Relaxed point defects in HfYN2 (R-3m)

Each is one defect in a periodic cell, named by the atoms that it adds and removes. Nearby atoms may have rearranged, and its site needn't be the most stable one. Unless it was free, the lattice is the bulk crystal's, which may come from another functional.

O in place of one N atom (Hf16N31OY16), relaxed in PBEsol:
64
Lattice="6.5504 -3.7819 -5.4342 0 7.5637 -5.4342 6.5504 3.7819 5.4342" pbc="T T T"
N 6.55 -1.895 -6.667
N 4.923 0.956 -6.663
N 8.178 0.956 -6.663
N 3.289 3.785 -6.663
O 6.55 3.782 -6.67
N 9.812 3.785 -6.663
N 1.634 6.62 -6.667
N 4.917 6.605 -6.663
N 8.184 6.605 -6.663
N 11.467 6.62 -6.667
Hf 6.55 1.817 -5.398
Hf 3.279 1.893 -5.435
Hf 9.821 1.893 -5.435
Hf 4.848 4.765 -5.398
Hf 8.252 4.765 -5.398
Hf 6.55 7.559 -5.435
N 6.55 0.008 -4.2
N 4.922 2.841 -4.223
N 8.179 2.841 -4.223
N 3.282 5.669 -4.2
N 6.55 5.663 -4.223
N 9.819 5.669 -4.2
Y 3.274 -1.89 -2.716
Y 6.55 -1.868 -2.746
Y 1.638 0.946 -2.72
Y 4.906 0.946 -2.707
Y 8.195 0.946 -2.707
Y 0 3.781 -2.716
Y 3.272 3.776 -2.707
Y 6.55 3.782 -2.728
Y 9.829 3.776 -2.707
Y 1.657 6.607 -2.746
Y 4.916 6.624 -2.707
Y 8.184 6.624 -2.707
Y 11.443 6.607 -2.746
N 3.275 1.891 -1.232
N 6.55 1.893 -1.229
N 9.826 1.891 -1.232
N 4.915 4.726 -1.229
N 8.186 4.726 -1.229
N 6.55 7.564 -1.232
Hf 3.272 0.014 -0.003
Hf 9.829 0.014 -0.003
Hf 1.648 2.826 -0.003
Hf 4.915 2.837 -0.002
Hf 8.186 2.837 -0.002
Hf 11.452 2.826 -0.003
Hf 6.55 5.671 -0.002
Hf 4.927 8.505 -0.003
Hf 8.174 8.505 -0.003
N 1.634 0.943 1.239
N 4.914 0.949 1.229
N 8.187 0.949 1.229
N 11.467 0.943 1.239
N 3.279 3.781 1.229
N 6.55 3.782 1.23
N 9.822 3.781 1.229
N 4.916 6.616 1.229
N 8.185 6.616 1.229
N 6.55 9.459 1.239
Y 3.276 1.892 2.718
Y 6.55 1.89 2.715
Y 4.912 4.728 2.715
Hf 6.55 3.782 5.432
